Relaxed point defects in InTe (I4/mcm)

Each is one defect in a periodic cell, named by the atoms that it adds and removes. Nearby atoms may have rearranged, and its site needn't be the most stable one. Unless it was free, the lattice is the bulk crystal's, which may come from another functional.

Te in place of one In atom (In23Te25, charge +2, atomic moments summing to 0.6 μB), relaxed in r2SCAN+rVV10:
48
Lattice="-8.4637 8.4637 0 8.4637 8.4637 0 4.2319 4.2319 -10.7378" pbc="T T T"
Te 9.963 11.105 -10.661
Te -1.533 14.295 -10.711
Te 2.653 15.382 -10.711
In 4.167 12.649 -9.552
In -0.062 8.519 -9.524
In 4.209 16.942 -8.963
Te 4.298 8.393 -8.934
In -0.001 12.69 -8.947
In 8.394 12.717 -8.939
In -4.24 12.585 -8.442
In 0.051 16.931 -8.17
Te 1.606 5.787 -7.249
Te 2.804 10.105 -7.158
Te 1.622 14.161 -7.18
Te 5.757 15.384 -7.162
Te 2.723 18.52 -7.152
Te -1.58 11.186 -7.141
Te 6.913 11.185 -7.067
Te 5.831 6.838 -6.956
In -0.031 8.419 -6.097
In 4.414 12.818 -5.806
In 0.134 4.253 -5.388
In -4.242 8.458 -5.35
In 0 12.716 -5.371
In 4.171 8.44 -5.296
In 8.496 8.528 -4.823
In -4.14 12.717 -4.787
Te -1.494 5.856 -3.69
Te -2.671 9.997 -3.591
Te 5.827 9.959 -3.589
Te 1.485 11.067 -3.605
Te -1.53 14.265 -3.586
Te 2.609 15.441 -3.558
Te 1.538 2.675 -3.536
Te 2.649 6.892 -3.46
In 4.201 12.634 -2.556
In -0.015 8.523 -2.312
In -0.101 4.25 -1.86
In 4.304 8.441 -1.758
In -4.266 8.493 -1.788
In -0.012 12.649 -1.794
In -4.209 12.601 -1.28
In 0.018 16.936 -1.083
Te 1.544 5.841 -0.171
Te -1.731 2.718 -0.14
Te -2.748 6.884 -0.019
Te 2.698 10.017 -0.04
Te 1.587 14.182 -0.041
